Relaxed crystal structures

Li2O (P63mc), relaxed in r2SCAN:
{"group": "P6_3mc", "cell": {"a": 3.185, "c": 10.982}, "sites": [["Li", "2b", "1/3", "2/3", 0.0625], ["Li", "2b", "1/3", "2/3", 0.4373], ["Li", "2a", 0, 0, 0.1831], ["Li", "2b", "1/3", "2/3", 0.8002], ["O", "2a", 0, 0, 0.0022], ["O", "2b", "1/3", "2/3", 0.246]]}

Li14MgO8 (F-43m), relaxed in r2SCAN:
{"group": "F-43m", "cell": {"a": 9.254}, "sites": [["Mg", "4a", 0, 0, 0], ["Li", "4b", 0.5, 0.5, 0.5], ["Li", "4d", 0.75, 0.75, 0.75], ["Li", "24f", 0.261, 0, 0], ["Li", "24g", 0.0195, 0.25, 0.25], ["O", "16e", 0.1195, 0.1195, 0.1195], ["O", "16e", 0.6223, 0.6223, 0.6223]]}

Li14MgO8 (Imm2), relaxed in r2SCAN:
{"group": "Imm2", "cell": {"a": 6.561, "b": 6.516, "c": 9.13}, "sites": [["Mg", "2a", 0, 0, 0.01], ["Li", "2a", 0, 0, 0.4534], ["Li", "2a", 0, 0, 0.7275], ["Li", "2b", 0, 0.5, -0.0022], ["Li", "2b", 0, 0.5, 0.2461], ["Li", "2b", 0, 0.5, 0.4909], ["Li", "2b", 0, 0.5, 0.7433], ["Li", "8e", 0.2685, 0.2597, -0.0023], ["Li", "8e", 0.2307, 0.2365, 0.2462], ["O", "4c", 0.2609, 0, 0.1139], ["O", "4c", 0.252, 0, 0.6172], ["O", "4d", 0, 0.2613, 0.3724], ["O", "4d", 0, 0.2467, 0.8765]]}
